Relaxed structures: In0.3125Ga0.6875As0.25Sb0.75/In0.0625Ga0.9375As0.0625Sb0.9375 on GaSb(001)

Each layer is strained to the substrate's lattice, and an alloy is one quasirandom cell.

A superlattice of the two layers (As8Ga37In11Sb40), relaxed in r2SCAN:
96
Lattice="8.6394 0 0 0 8.6394 0 0 0 36.762" pbc="T T T"
Ga 8.593 4.243 0.594
In 8.612 0.064 0.737
Ga 4.363 4.337 0.754
Ga 4.345 8.62 0.795
As 2.254 0.011 2.116
Sb 2.117 4.309 2.098
As 6.384 8.559 2.231
Sb 6.52 4.398 2.265
In 2.212 2.067 3.724
In 2.147 6.576 3.71
In 6.439 2.035 3.788
Ga 6.468 6.62 3.774
Sb 0.034 2.009 5.414
Sb 4.367 6.523 5.397
Sb 8.569 6.631 5.383
Sb 4.296 2.134 5.533
In 8.625 4.313 6.934
Ga 4.325 4.361 6.917
Ga 4.236 8.614 7.033
Ga 0.101 0.009 7.081
As 2.189 0.004 8.479
Sb 6.466 0.01 8.482
Sb 2.268 4.319 8.533
Sb 6.362 4.3 8.555
Ga 2.195 6.601 9.894
Ga 2.275 2.043 9.982
Ga 6.45 6.505 9.982
Ga 6.341 2.119 10.056
Sb 8.632 2.176 11.41
Sb 0.022 6.456 11.389
As 4.308 2.061 11.493
Sb 4.299 6.54 11.475
Ga 4.307 4.213 12.763
Ga 0.005 4.327 12.902
Ga 4.324 0.056 13.044
In 8.612 8.622 13.136
Sb 2.208 4.298 14.326
Sb 6.42 4.384 14.352
As 2.28 0.02 14.457
As 6.341 8.563 14.537
In 2.218 2.107 16.024
In 6.426 2.115 15.995
In 2.254 6.533 15.987
Ga 6.373 6.524 15.96
Sb 8.539 6.414 17.477
Sb 8.633 2.222 17.647
Sb 4.332 2.152 17.809
Sb 4.411 6.49 17.753
Ga 8.615 4.366 19.146
In 8.615 8.585 19.196
Ga 4.346 0.004 19.312
Ga 4.337 4.319 19.289
Sb 2.113 4.335 20.734
Sb 6.524 4.313 20.778
Sb 2.206 8.634 20.839
Sb 6.437 0.012 20.891
Ga 2.063 2.186 22.328
Ga 2.161 6.458 22.298
Ga 6.483 6.455 22.314
Ga 6.582 2.188 22.377
As 0.013 2.17 23.792
Sb 4.312 2.183 23.781
Sb 0.006 6.48 23.811
Sb 4.318 6.461 23.81
Ga 0.005 0.106 25.231
Ga 0.006 4.223 25.236
Ga 4.318 0.012 25.291
Ga 4.318 4.311 25.308
Sb 2.148 0.023 26.797
Sb 6.494 0.024 26.794
Sb 2.161 4.304 26.784
Sb 6.482 4.303 26.78
Ga 2.18 2.176 28.322
Ga 6.462 2.175 28.325
Ga 2.166 6.47 28.297
Ga 6.479 6.471 28.3
Sb 0.004 2.247 29.794
Sb 0.007 6.393 29.795
Sb 4.318 2.154 29.865
Sb 4.318 6.489 29.868
In 0.015 0.001 31.398
Ga 4.315 0.022 31.424
Ga 0.007 4.317 31.403
Ga 4.316 4.303 31.39
Sb 2.166 4.296 32.94
Sb 6.477 4.302 32.915
Sb 2.236 0.031 33.044
Sb 6.411 0.026 33.006
Ga 6.444 6.462 34.423
Ga 6.547 2.186 34.522
Ga 2.198 6.457 34.454
Ga 2.102 2.192 34.58
As 8.612 2.22 35.925
Sb 8.628 6.417 35.878
Sb 4.358 2.166 36.044
Sb 4.335 6.472 35.999
